Relaxed structures from a DFT study of the etch step *Al + *OH + HF(g) → *Al-F + H2O(g) (HF turning OH into H2O) on AlN(0001), with OH on three in four of the top Al atoms and H2O on the rest

They can include metastable forms and reference structures, such as a clean host or a free molecule. Learned potentials proposed many of the starting structures, and made any amorphous part.

A slab (Al48H24N48O12), relaxed in r2SCAN+rVV10 with the first 57 atoms held:
132
Lattice="10.7517 0 0 -5.3759 9.3113 0 0 0 25" pbc="T T F"
H 1.787 0.009 6.001
H -0.886 1.552 6
H 1.787 3.095 6.001
H 7.163 3.113 6
H 4.49 4.656 6.001
H 1.787 6.216 6.001
H 7.163 6.198 6.001
H -0.886 7.76 6.001
H 1.787 9.302 6.001
N 7.169 0.002 7.023
N 4.48 1.552 7.023
N 9.854 1.552 7.022
N 1.793 3.105 7.023
N 7.169 3.102 7.023
N -0.896 4.656 7.023
N 4.478 4.656 7.023
N -3.583 6.209 7.023
N 1.793 6.206 7.023
N -0.898 7.76 7.023
N 4.48 7.759 7.023
N -3.583 9.31 7.023
Al 3.62 0.064 7.588
Al 0.896 1.552 7.617
Al 6.199 1.552 7.587
Al 3.621 3.04 7.587
Al -1.755 3.167 7.588
Al 0.823 4.656 7.587
Al 6.272 4.655 7.617
Al -1.755 6.144 7.587
Al 3.62 6.271 7.587
Al 0.896 7.76 7.617
Al 6.199 7.759 7.588
Al 3.621 9.248 7.588
N 3.584 0 9.482
N 8.96 0 9.482
N 0.896 1.552 9.482
N 6.272 1.552 9.482
N -1.792 3.104 9.482
N 3.584 3.104 9.482
N 0.896 4.656 9.482
N 6.272 4.656 9.482
N -1.792 6.207 9.482
N 3.584 6.207 9.482
N -4.48 7.759 9.482
N 0.896 7.759 9.482
Al 1.792 0 10.071
Al 7.168 0 10.071
Al -0.896 1.552 10.071
Al 4.48 1.552 10.071
Al 1.792 3.104 10.071
Al 7.168 3.104 10.071
Al -0.896 4.656 10.071
Al 4.48 4.656 10.071
Al -3.584 6.207 10.071
Al 1.792 6.207 10.071
Al -0.896 7.759 10.071
Al 4.48 7.759 10.071
N 1.782 0.008 11.947
N 9.848 1.556 11.944
N 7.172 6.197 11.946
N 4.484 7.755 11.946
N 4.484 1.554 11.954
N 1.797 3.105 11.957
N 7.16 3.109 11.95
N -0.883 4.65 11.953
N 4.481 4.655 11.955
N 1.788 6.212 11.961
N -0.896 7.762 11.955
N 1.79 9.305 11.957
Al 3.576 0.01 12.546
Al 6.276 7.749 12.549
Al 0.881 1.565 12.558
Al 6.276 1.556 12.571
Al 3.59 3.103 12.586
Al 8.952 3.111 12.569
Al 0.904 4.653 12.593
Al 6.269 4.657 12.585
Al -1.787 6.193 12.557
Al 3.587 6.207 12.571
Al 0.893 7.758 12.574
Al 3.592 9.307 12.556
N 3.551 0.006 14.427
N 0.858 1.563 14.426
N 8.939 3.119 14.439
N -1.771 6.191 14.429
N 3.588 6.216 14.447
N -4.458 7.747 14.422
N 3.593 9.295 14.431
N 6.288 1.542 14.458
N 3.603 3.09 14.474
N 0.925 4.651 14.492
N 6.268 4.668 14.464
N 0.872 7.768 14.476
Al 1.755 0.011 14.961
Al -0.931 7.758 14.98
Al 1.81 9.308 15.005
Al 4.49 1.525 15.077
Al 9.814 1.563 15.051
Al 1.802 3.07 15.086
Al 7.157 3.119 15.089
Al -0.886 4.636 15.087
Al 4.477 4.667 15.085
Al -3.564 6.205 15.061
Al 1.808 6.218 15.075
Al 4.504 7.754 15.057
O 1.522 0.072 16.795
O 4.533 1.136 16.794
O 9.558 1.483 16.787
O 1.797 2.701 16.809
O 6.927 3.197 16.826
O -0.942 4.507 16.825
O 4.364 4.795 16.83
O -3.37 6.393 16.816
O 1.868 6.483 16.825
O -1.2 7.812 16.803
O 4.702 7.903 16.807
O 2.009 9.066 16.836
H -2.079 7.324 17.016
H 2.016 8.054 17.026
H -4.721 8.909 17.027
H 8.235 0.159 17.137
H 1.518 1.044 17.06
H -1.187 8.767 17.098
H -0.948 2.307 17.232
H -3.098 5.566 17.239
H 4.946 7.067 17.227
H 5.237 1.567 17.292
H 2.537 3.045 17.32
H 5.084 4.357 17.302
H -0.235 4.922 17.327
H 2.6 6.015 17.254
H 7.648 2.861 17.364

A slab (Al48FH25N48O12), relaxed in r2SCAN+rVV10 with the first 57 atoms held:
134
Lattice="10.7517 0 0 -5.3759 9.3113 0 0 0 25" pbc="T T F"
H 1.787 0.009 6.001
H -0.886 1.552 6
H 1.787 3.095 6.001
H 7.163 3.113 6
H 4.49 4.656 6.001
H 1.787 6.216 6.001
H 7.163 6.198 6.001
H -0.886 7.76 6.001
H 1.787 9.302 6.001
N 7.169 0.002 7.023
N 4.48 1.552 7.023
N 9.854 1.552 7.022
N 1.793 3.105 7.023
N 7.169 3.102 7.023
N -0.896 4.656 7.023
N 4.478 4.656 7.023
N -3.583 6.209 7.023
N 1.793 6.206 7.023
N -0.898 7.76 7.023
N 4.48 7.759 7.023
N -3.583 9.31 7.023
Al 3.62 0.064 7.588
Al 0.896 1.552 7.617
Al 6.199 1.552 7.587
Al 3.621 3.04 7.587
Al -1.755 3.167 7.588
Al 0.823 4.656 7.587
Al 6.272 4.655 7.617
Al -1.755 6.144 7.587
Al 3.62 6.271 7.587
Al 0.896 7.76 7.617
Al 6.199 7.759 7.588
Al 3.621 9.248 7.588
N 3.584 0 9.482
N 8.96 0 9.482
N 0.896 1.552 9.482
N 6.272 1.552 9.482
N -1.792 3.104 9.482
N 3.584 3.104 9.482
N 0.896 4.656 9.482
N 6.272 4.656 9.482
N -1.792 6.207 9.482
N 3.584 6.207 9.482
N -4.48 7.759 9.482
N 0.896 7.759 9.482
Al 1.792 0 10.071
Al 7.168 0 10.071
Al -0.896 1.552 10.071
Al 4.48 1.552 10.071
Al 1.792 3.104 10.071
Al 7.168 3.104 10.071
Al -0.896 4.656 10.071
Al 4.48 4.656 10.071
Al -3.584 6.207 10.071
Al 1.792 6.207 10.071
Al -0.896 7.759 10.071
Al 4.48 7.759 10.071
N 1.781 0.01 11.948
N -0.896 1.554 11.949
N 7.163 3.104 11.947
N 4.482 4.657 11.95
N -3.575 6.199 11.943
N 4.483 7.754 11.95
N 4.481 1.554 11.956
N 1.795 3.105 11.963
N -0.884 4.647 11.955
N 1.781 6.211 11.958
N -0.9 7.764 11.952
N 1.793 9.308 11.955
Al -4.468 7.752 12.546
Al 3.57 0.009 12.56
Al 0.888 1.561 12.582
Al 6.273 1.556 12.568
Al 3.59 3.108 12.581
Al 8.954 3.105 12.572
Al 0.899 4.653 12.599
Al 6.274 4.655 12.568
Al -1.782 6.194 12.559
Al 3.577 6.203 12.559
Al 0.887 7.763 12.566
Al 3.593 9.31 12.552
N 3.546 0.01 14.439
N 8.939 3.102 14.442
N 6.278 4.661 14.436
N -1.762 6.188 14.433
N 3.566 6.213 14.436
N -4.461 7.736 14.416
N 3.598 9.289 14.436
N 6.28 1.542 14.458
N 0.871 1.571 14.463
N 3.608 3.111 14.468
N 0.917 4.656 14.505
N 0.866 7.781 14.453
Al -3.559 6.194 15.044
Al 4.502 7.739 14.978
Al -0.933 7.765 14.993
Al 1.803 9.31 14.997
Al 1.745 0.001 15.058
Al 4.481 1.536 15.06
Al 9.823 1.555 15.076
Al 1.813 3.093 15.082
Al 7.157 3.114 15.081
Al -0.894 4.625 15.099
Al 4.494 4.683 15.065
Al 1.785 6.233 15.08
O 4.4 1.355 16.811
O 9.518 1.416 16.803
O 6.897 3.203 16.816
O -0.989 4.399 16.821
O 4.574 4.992 16.799
O -3.337 6.328 16.804
O 1.778 6.618 16.791
O 4.685 7.584 16.807
O -1.265 7.788 16.808
O 1.947 9.091 16.817
O -3.908 9.162 16.787
O 1.957 2.942 16.853
H 4.705 6.586 17.029
H -2.144 7.237 16.981
H 1.924 8.053 17.021
H 8.14 0.229 17.147
H 2.808 2.545 17.117
H 5.535 8.045 17.07
H 5.29 4.508 17.235
H -3.055 5.49 17.197
H -1.357 8.702 17.152
H 1.311 0.674 17.261
H 5.145 1.751 17.28
H -1.037 2.237 17.276
H 7.634 2.97 17.384
H -0.336 4.726 17.453
H 1.772 5.974 17.52
H 1.594 3.856 17.791
F 1.286 4.589 18.442

A slab (Al48FH25N48O12), relaxed in r2SCAN+rVV10 with the first 57 atoms held:
134
Lattice="10.7517 0 0 -5.3759 9.3113 0 0 0 25" pbc="T T F"
H 1.787 0.009 6.001
H -0.886 1.552 6
H 1.787 3.095 6.001
H 7.163 3.113 6
H 4.49 4.656 6.001
H 1.787 6.216 6.001
H 7.163 6.198 6.001
H -0.886 7.76 6.001
H 1.787 9.302 6.001
N 7.169 0.002 7.023
N 4.48 1.552 7.023
N 9.854 1.552 7.022
N 1.793 3.105 7.023
N 7.169 3.102 7.023
N -0.896 4.656 7.023
N 4.478 4.656 7.023
N -3.583 6.209 7.023
N 1.793 6.206 7.023
N -0.898 7.76 7.023
N 4.48 7.759 7.023
N -3.583 9.31 7.023
Al 3.62 0.064 7.588
Al 0.896 1.552 7.617
Al 6.199 1.552 7.587
Al 3.621 3.04 7.587
Al -1.755 3.167 7.588
Al 0.823 4.656 7.587
Al 6.272 4.655 7.617
Al -1.755 6.144 7.587
Al 3.62 6.271 7.587
Al 0.896 7.76 7.617
Al 6.199 7.759 7.588
Al 3.621 9.248 7.588
N 3.584 0 9.482
N 8.96 0 9.482
N 0.896 1.552 9.482
N 6.272 1.552 9.482
N -1.792 3.104 9.482
N 3.584 3.104 9.482
N 0.896 4.656 9.482
N 6.272 4.656 9.482
N -1.792 6.207 9.482
N 3.584 6.207 9.482
N -4.48 7.759 9.482
N 0.896 7.759 9.482
Al 1.792 0 10.071
Al 7.168 0 10.071
Al -0.896 1.552 10.071
Al 4.48 1.552 10.071
Al 1.792 3.104 10.071
Al 7.168 3.104 10.071
Al -0.896 4.656 10.071
Al 4.48 4.656 10.071
Al -3.584 6.207 10.071
Al 1.792 6.207 10.071
Al -0.896 7.759 10.071
Al 4.48 7.759 10.071
N 1.78 0.011 11.947
N 9.848 1.558 11.948
N -3.578 6.198 11.947
N 4.485 7.755 11.943
N 4.481 1.553 11.953
N 1.798 3.104 11.957
N 7.161 3.109 11.952
N -0.887 4.65 11.958
N 4.484 4.652 11.955
N 1.79 6.215 11.955
N -0.898 7.761 11.956
N 1.79 9.305 11.953
Al 3.573 0.009 12.549
Al -4.475 7.75 12.547
Al 0.881 1.566 12.564
Al 6.274 1.553 12.566
Al 3.592 3.102 12.587
Al 8.948 3.108 12.578
Al 0.907 4.657 12.578
Al 6.272 4.657 12.589
Al -1.789 6.196 12.562
Al 3.589 6.206 12.566
Al 0.893 7.759 12.573
Al 3.592 9.305 12.553
N 3.544 0.004 14.428
N 6.279 1.534 14.444
N 0.86 1.571 14.441
N -1.77 6.191 14.445
N 3.592 6.211 14.437
N -4.458 7.749 14.415
N 3.594 9.292 14.425
N 3.603 3.089 14.48
N 8.934 3.118 14.462
N 0.927 4.662 14.466
N 6.275 4.669 14.469
N 0.872 7.769 14.47
Al 1.75 0.011 14.972
Al -0.871 4.644 15.047
Al 4.502 7.748 15.043
Al -0.925 7.763 14.992
Al 1.808 9.309 15.007
Al 4.488 1.521 15.074
Al 9.811 1.555 15.064
Al 1.803 3.091 15.075
Al 7.136 3.099 15.103
Al 4.482 4.669 15.088
Al -3.568 6.208 15.075
Al 1.813 6.225 15.074
O 1.444 0.018 16.796
O 4.51 1.154 16.794
O 9.554 1.38 16.791
O 1.685 2.928 16.825
O 6.81 2.974 16.806
O -0.731 4.549 16.818
O 4.353 4.833 16.831
O -3.369 6.454 16.804
O 1.915 6.508 16.81
O -1.17 7.866 16.81
O 4.73 7.871 16.8
O 1.997 9.091 16.828
H -2.042 7.399 17.043
H 2.041 8.088 17.033
H -4.793 8.755 16.981
H 8.208 0.246 17.11
H 1.331 0.931 17.136
H 0.143 4.256 17.129
H -1.146 8.837 17.079
H 2.631 6.024 17.244
H 4.915 7.014 17.209
H 5.251 1.571 17.259
H -1.21 2.173 17.333
H 2.459 3.215 17.322
H 4.989 4.288 17.312
H 7.313 3.422 17.502
H -3.257 5.752 17.463
H -1.627 4.546 17.779
F -2.419 4.503 18.464

A slab (Al48FH25N48O12), relaxed in r2SCAN+rVV10 with the first 57 atoms held:
134
Lattice="10.7517 0 0 -5.3759 9.3113 0 0 0 25" pbc="T T F"
H 1.787 0.009 6.001
H -0.886 1.552 6
H 1.787 3.095 6.001
H 7.163 3.113 6
H 4.49 4.656 6.001
H 1.787 6.216 6.001
H 7.163 6.198 6.001
H -0.886 7.76 6.001
H 1.787 9.302 6.001
N 7.169 0.002 7.023
N 4.48 1.552 7.023
N 9.854 1.552 7.022
N 1.793 3.105 7.023
N 7.169 3.102 7.023
N -0.896 4.656 7.023
N 4.478 4.656 7.023
N -3.583 6.209 7.023
N 1.793 6.206 7.023
N -0.898 7.76 7.023
N 4.48 7.759 7.023
N -3.583 9.31 7.023
Al 3.62 0.064 7.588
Al 0.896 1.552 7.617
Al 6.199 1.552 7.587
Al 3.621 3.04 7.587
Al -1.755 3.167 7.588
Al 0.823 4.656 7.587
Al 6.272 4.655 7.617
Al -1.755 6.144 7.587
Al 3.62 6.271 7.587
Al 0.896 7.76 7.617
Al 6.199 7.759 7.588
Al 3.621 9.248 7.588
N 3.584 0 9.482
N 8.96 0 9.482
N 0.896 1.552 9.482
N 6.272 1.552 9.482
N -1.792 3.104 9.482
N 3.584 3.104 9.482
N 0.896 4.656 9.482
N 6.272 4.656 9.482
N -1.792 6.207 9.482
N 3.584 6.207 9.482
N -4.48 7.759 9.482
N 0.896 7.759 9.482
Al 1.792 0 10.071
Al 7.168 0 10.071
Al -0.896 1.552 10.071
Al 4.48 1.552 10.071
Al 1.792 3.104 10.071
Al 7.168 3.104 10.071
Al -0.896 4.656 10.071
Al 4.48 4.656 10.071
Al -3.584 6.207 10.071
Al 1.792 6.207 10.071
Al -0.896 7.759 10.071
Al 4.48 7.759 10.071
N 9.847 1.561 11.948
N -0.897 7.766 11.948
N 4.488 7.754 11.944
N 1.795 9.302 11.949
N 1.782 0.006 11.95
N 4.482 1.553 11.955
N 1.793 3.103 11.956
N 7.162 3.112 11.955
N -0.887 4.653 11.962
N 4.484 4.655 11.952
N 1.787 6.207 11.956
N 7.172 6.195 11.952
Al 3.597 9.305 12.549
Al 3.576 0.003 12.551
Al 0.88 1.562 12.563
Al 6.281 1.55 12.55
Al 3.586 3.109 12.571
Al 8.95 3.113 12.585
Al 0.903 4.653 12.593
Al 6.266 4.656 12.595
Al -1.784 6.207 12.566
Al 3.585 6.208 12.565
Al 6.278 7.747 12.554
Al 0.89 7.755 12.568
N 3.553 0.017 14.439
N 6.288 1.527 14.429
N 0.856 1.556 14.433
N -1.767 6.218 14.438
N 3.585 6.214 14.432
N -4.454 7.741 14.433
N 0.878 7.765 14.45
N 3.604 9.289 14.42
N 3.597 3.096 14.458
N 8.931 3.124 14.473
N 0.922 4.647 14.494
N 6.259 4.663 14.486
Al 1.759 0.007 14.977
Al 4.488 1.545 14.989
Al 1.819 9.291 14.978
Al 9.813 1.553 15.065
Al 1.798 3.067 15.084
Al 7.135 3.095 15.102
Al -0.882 4.659 15.075
Al 4.457 4.668 15.101
Al -3.553 6.202 15.055
Al 1.803 6.227 15.074
Al 4.501 7.74 15.053
Al -0.908 7.775 15.066
O 1.516 0.044 16.81
O 4.684 1.335 16.806
O 9.551 1.394 16.789
O 1.805 2.685 16.799
O 6.766 2.847 16.804
O -1.006 4.689 16.827
O 4.148 4.772 16.816
O -3.281 6.15 16.821
O 1.859 6.477 16.818
O 4.741 7.852 16.798
O -0.865 8.061 16.806
O 1.995 9.113 16.81
H 4.692 0.342 17.031
H -2.418 5.687 16.987
H 2.001 8.126 17.049
H 8.213 0.265 17.09
H 1.482 1.005 17.094
H 5.54 1.822 17.057
H -4.705 8.847 17.052
H 2.581 5.954 17.205
H -1.192 2.211 17.299
H 2.48 3.127 17.326
H -0.259 5.045 17.32
H 4.692 7.038 17.311
H -1.611 7.753 17.331
H 6.814 3.527 17.488
H 4.822 4.676 17.506
H 6.73 5.613 17.78
F 6.209 5.06 18.497

A slab (Al48FH23N48O11), relaxed in r2SCAN+rVV10 with the first 57 atoms held:
131
Lattice="10.7517 0 0 -5.3759 9.3113 0 0 0 25" pbc="T T F"
H 1.787 0.009 6.001
H -0.886 1.552 6
H 1.787 3.095 6.001
H 7.163 3.113 6
H 4.49 4.656 6.001
H 1.787 6.216 6.001
H 7.163 6.198 6.001
H -0.886 7.76 6.001
H 1.787 9.302 6.001
N 7.169 0.002 7.023
N 4.48 1.552 7.023
N 9.854 1.552 7.022
N 1.793 3.105 7.023
N 7.169 3.102 7.023
N -0.896 4.656 7.023
N 4.478 4.656 7.023
N -3.583 6.209 7.023
N 1.793 6.206 7.023
N -0.898 7.76 7.023
N 4.48 7.759 7.023
N -3.583 9.31 7.023
Al 3.62 0.064 7.588
Al 0.896 1.552 7.617
Al 6.199 1.552 7.587
Al 3.621 3.04 7.587
Al -1.755 3.167 7.588
Al 0.823 4.656 7.587
Al 6.272 4.655 7.617
Al -1.755 6.144 7.587
Al 3.62 6.271 7.587
Al 0.896 7.76 7.617
Al 6.199 7.759 7.588
Al 3.621 9.248 7.588
N 3.584 0 9.482
N 8.96 0 9.482
N 0.896 1.552 9.482
N 6.272 1.552 9.482
N -1.792 3.104 9.482
N 3.584 3.104 9.482
N 0.896 4.656 9.482
N 6.272 4.656 9.482
N -1.792 6.207 9.482
N 3.584 6.207 9.482
N -4.48 7.759 9.482
N 0.896 7.759 9.482
Al 1.792 0 10.071
Al 7.168 0 10.071
Al -0.896 1.552 10.071
Al 4.48 1.552 10.071
Al 1.792 3.104 10.071
Al 7.168 3.104 10.071
Al -0.896 4.656 10.071
Al 4.48 4.656 10.071
Al -3.584 6.207 10.071
Al 1.792 6.207 10.071
Al -0.896 7.759 10.071
Al 4.48 7.759 10.071
N 9.849 1.562 11.946
N 4.49 7.754 11.94
N 1.796 9.304 11.947
N 1.787 0.008 11.952
N 4.48 1.55 11.962
N 1.791 3.106 11.956
N 7.161 3.111 11.95
N -0.889 4.657 11.964
N 4.477 4.651 11.951
N -3.577 6.195 11.951
N 1.79 6.208 11.951
N -0.9 7.762 11.955
Al 6.282 1.551 12.547
Al 3.599 9.305 12.545
Al 0.882 1.563 12.562
Al 3.58 3.105 12.579
Al 8.95 3.114 12.576
Al 0.903 4.659 12.591
Al 6.261 4.658 12.586
Al -1.788 6.205 12.586
Al 3.587 6.209 12.564
Al -4.472 7.747 12.551
Al 0.892 7.754 12.561
Al -1.799 9.31 12.564
N 6.289 1.53 14.428
N 0.86 1.56 14.432
N 3.593 6.223 14.432
N -4.451 7.743 14.419
N 0.888 7.766 14.432
N 3.607 9.294 14.416
N 3.557 0.008 14.467
N 3.579 3.08 14.474
N 8.928 3.124 14.46
N 0.917 4.666 14.489
N 6.239 4.66 14.459
N -1.772 6.213 14.476
Al 1.75 0.003 14.979
Al 4.495 1.54 14.989
Al 4.51 7.75 15.043
Al 1.819 9.294 14.966
Al 9.813 1.56 15.055
Al 1.777 3.088 15.097
Al 7.128 3.112 15.079
Al -0.89 4.653 15.075
Al 4.444 4.665 15.097
Al 1.813 6.237 15.073
Al 7.175 6.186 15.084
Al -0.892 7.772 15.073
O 1.45 0.056 16.8
O 4.696 1.387 16.82
O 9.508 1.431 16.786
O 1.727 2.823 16.834
O 6.766 2.959 16.8
F -0.826 4.526 16.763
O 4.134 4.796 16.812
O 7.131 6.035 16.814
O 1.852 6.588 16.808
O 4.732 7.879 16.8
O -0.845 8.05 16.813
O 2.014 9.178 16.801
H 8.238 0.361 17.043
H 2.074 8.186 17.023
H -4.796 8.834 16.991
H 4.725 0.414 17.079
H 1.376 0.995 17.108
H 5.539 1.899 17.067
H 2.561 6.076 17.232
H 5.032 7.053 17.207
H 9.362 2.262 17.251
H 1.132 3.387 17.338
H 6.741 3.809 17.262
H 3.857 4.008 17.287
H -2.92 6.435 17.335
H -0.248 7.484 17.316

A slab (Al48FH23N48O11), relaxed in r2SCAN+rVV10 with the first 57 atoms held:
131
Lattice="10.7517 0 0 -5.3759 9.3113 0 0 0 25" pbc="T T F"
H 1.787 0.009 6.001
H -0.886 1.552 6
H 1.787 3.095 6.001
H 7.163 3.113 6
H 4.49 4.656 6.001
H 1.787 6.216 6.001
H 7.163 6.198 6.001
H -0.886 7.76 6.001
H 1.787 9.302 6.001
N 7.169 0.002 7.023
N 4.48 1.552 7.023
N 9.854 1.552 7.022
N 1.793 3.105 7.023
N 7.169 3.102 7.023
N -0.896 4.656 7.023
N 4.478 4.656 7.023
N -3.583 6.209 7.023
N 1.793 6.206 7.023
N -0.898 7.76 7.023
N 4.48 7.759 7.023
N -3.583 9.31 7.023
Al 3.62 0.064 7.588
Al 0.896 1.552 7.617
Al 6.199 1.552 7.587
Al 3.621 3.04 7.587
Al -1.755 3.167 7.588
Al 0.823 4.656 7.587
Al 6.272 4.655 7.617
Al -1.755 6.144 7.587
Al 3.62 6.271 7.587
Al 0.896 7.76 7.617
Al 6.199 7.759 7.588
Al 3.621 9.248 7.588
N 3.584 0 9.482
N 8.96 0 9.482
N 0.896 1.552 9.482
N 6.272 1.552 9.482
N -1.792 3.104 9.482
N 3.584 3.104 9.482
N 0.896 4.656 9.482
N 6.272 4.656 9.482
N -1.792 6.207 9.482
N 3.584 6.207 9.482
N -4.48 7.759 9.482
N 0.896 7.759 9.482
Al 1.792 0 10.071
Al 7.168 0 10.071
Al -0.896 1.552 10.071
Al 4.48 1.552 10.071
Al 1.792 3.104 10.071
Al 7.168 3.104 10.071
Al -0.896 4.656 10.071
Al 4.48 4.656 10.071
Al -3.584 6.207 10.071
Al 1.792 6.207 10.071
Al -0.896 7.759 10.071
Al 4.48 7.759 10.071
N 9.85 1.56 11.944
N 7.162 3.111 11.947
N -3.576 6.198 11.947
N 4.486 7.751 11.943
N 1.794 9.308 11.948
N 1.785 0.007 11.952
N 4.481 1.55 11.956
N 1.794 3.105 11.959
N -0.886 4.657 11.964
N 4.477 4.653 11.951
N 1.788 6.207 11.956
N -0.898 7.763 11.958
Al 3.598 9.305 12.544
Al 3.575 0.007 12.562
Al 0.882 1.562 12.561
Al 6.277 1.557 12.557
Al 3.588 3.103 12.583
Al 8.95 3.112 12.572
Al 0.904 4.653 12.599
Al 6.264 4.658 12.579
Al -1.79 6.202 12.576
Al 3.584 6.205 12.571
Al 6.277 7.746 12.553
Al 0.898 7.758 12.557
N 6.286 1.541 14.437
N 0.858 1.556 14.432
N 8.935 3.122 14.449
N 6.251 4.666 14.446
N 3.578 6.213 14.447
N -4.46 7.739 14.422
N 0.892 7.775 14.436
N 3.605 9.294 14.412
N 3.553 0.004 14.461
N 3.599 3.084 14.47
N 0.919 4.651 14.505
N -1.772 6.213 14.47
Al 7.196 0.002 14.97
Al 9.815 1.56 15.041
Al 4.501 7.748 15.049
Al -0.896 7.771 15
Al -3.628 9.309 14.979
Al 4.497 1.537 15.06
Al 1.801 3.065 15.092
Al 7.136 3.117 15.082
Al -0.893 4.646 15.079
Al 4.465 4.664 15.089
Al 1.801 6.232 15.078
Al 7.172 6.187 15.085
O 1.488 0.027 16.804
O 4.648 1.158 16.808
O 9.526 1.427 16.778
O 1.79 2.661 16.8
O 6.844 3.039 16.807
F -0.936 4.594 16.763
O 4.214 4.791 16.82
O 7.141 6.053 16.82
O 1.741 6.596 16.812
O 4.683 7.883 16.802
O -0.789 8.028 16.813
O 2.064 9.26 16.808
H 8.292 0.505 17.004
H -4.759 8.851 17.02
H -0.715 9.147 16.97
H 1.479 0.986 17.094
H 2.199 8.311 17.069
H 5.406 1.618 17.21
H 7.079 3.868 17.246
H 4.927 7.038 17.205
H -0.045 7.545 17.218
H -1.249 2.254 17.271
H -2.863 6.363 17.334
H 2.429 3.111 17.36
H 4.86 4.335 17.367
H 2.31 6.036 17.354

A slab (Al48FH23N48O11), relaxed in r2SCAN+rVV10 with the first 57 atoms held:
131
Lattice="10.7517 0 0 -5.3759 9.3113 0 0 0 25" pbc="T T F"
H 1.79 0.01 6
H -0.89 1.55 6
H 1.79 3.09 6
H 7.16 3.11 6
H 4.49 4.66 6
H 1.79 6.22 6
H 7.16 6.2 6
H -0.89 7.76 6
H 1.79 9.3 6
N 7.17 0 7.02
N 4.48 1.55 7.02
N 9.85 1.55 7.02
N 1.79 3.11 7.02
N 7.17 3.1 7.02
N -0.9 4.66 7.02
N 4.48 4.66 7.02
N -3.58 6.21 7.02
N 1.79 6.21 7.02
N -0.9 7.76 7.02
N 4.48 7.76 7.02
N -3.58 9.31 7.02
Al 3.62 0.06 7.59
Al 0.9 1.55 7.62
Al 6.2 1.55 7.59
Al 3.62 3.04 7.59
Al -1.76 3.17 7.59
Al 0.82 4.66 7.59
Al 6.27 4.66 7.62
Al -1.76 6.14 7.59
Al 3.62 6.27 7.59
Al 0.9 7.76 7.62
Al 6.2 7.76 7.59
Al 3.62 9.25 7.59
N 3.58 0 9.48
N 8.96 0 9.48
N 0.9 1.55 9.48
N 6.27 1.55 9.48
N -1.79 3.1 9.48
N 3.58 3.1 9.48
N 0.9 4.66 9.48
N 6.27 4.66 9.48
N -1.79 6.21 9.48
N 3.58 6.21 9.48
N -4.48 7.76 9.48
N 0.9 7.76 9.48
Al 1.79 0 10.07
Al 7.17 0 10.07
Al 4.48 1.55 10.07
Al 9.852 1.55 10.07
Al 1.79 3.1 10.07
Al 7.17 3.1 10.07
Al -0.9 4.66 10.07
Al 4.48 4.66 10.07
Al -3.58 6.21 10.07
Al 1.79 6.21 10.07
Al -0.9 7.76 10.07
Al 4.48 7.76 10.07
N 1.782 0.007 11.946
N 9.848 1.554 11.942
N 7.161 3.108 11.949
N 7.171 6.197 11.943
N 4.482 7.756 11.945
N 4.484 1.555 11.955
N 1.795 3.106 11.958
N -0.884 4.652 11.953
N 4.48 4.654 11.954
N 1.787 6.213 11.962
N -0.897 7.763 11.952
N 1.79 9.306 11.957
Al 3.576 0.011 12.546
Al 6.275 7.749 12.547
Al 0.881 1.564 12.556
Al 6.276 1.556 12.573
Al 3.589 3.103 12.588
Al 8.953 3.108 12.563
Al 0.905 4.655 12.594
Al 6.268 4.656 12.582
Al -1.789 6.197 12.553
Al 3.586 6.207 12.57
Al 0.892 7.76 12.574
Al 3.591 9.306 12.558
N 3.552 0.007 14.425
N 0.86 1.559 14.423
N 8.945 3.116 14.432
N -1.776 6.196 14.425
N 3.587 6.215 14.443
N -4.46 7.746 14.418
N 3.592 9.297 14.434
N 6.288 1.546 14.461
N 3.598 3.09 14.48
N 0.92 4.654 14.5
N 6.266 4.666 14.46
N 0.869 7.77 14.474
Al 1.756 0.007 14.958
Al 9.819 1.562 15.049
Al -0.932 7.759 14.983
Al 1.808 9.31 15.012
Al 4.489 1.525 15.08
Al 1.797 3.069 15.087
Al 7.162 3.122 15.087
Al -0.894 4.645 15.059
Al 4.476 4.669 15.084
Al -3.569 6.203 15.059
Al 1.808 6.224 15.08
Al 4.502 7.754 15.057
F -0.964 4.601 16.74
O 1.521 0.049 16.789
O 4.524 1.126 16.794
O 9.564 1.485 16.785
O 1.728 2.686 16.804
O 6.969 3.222 16.827
O 4.363 4.815 16.828
O -3.383 6.371 16.812
O 1.913 6.549 16.815
O -1.207 7.798 16.801
O 4.72 7.902 16.808
O 2.003 9.065 16.835
H -2.063 7.288 17.031
H 2.013 8.025 17.005
H -4.724 8.872 17.012
H 8.229 0.144 17.143
H 1.508 1.016 17.063
H -1.206 8.747 17.109
H 4.955 7.06 17.221
H 5.217 1.551 17.311
H -0.81 2.209 17.296
H 7.668 2.801 17.337
H 5.053 4.348 17.315
H 7.539 5.526 17.251
H 2.619 6.07 17.27
H 2.355 3.121 17.389
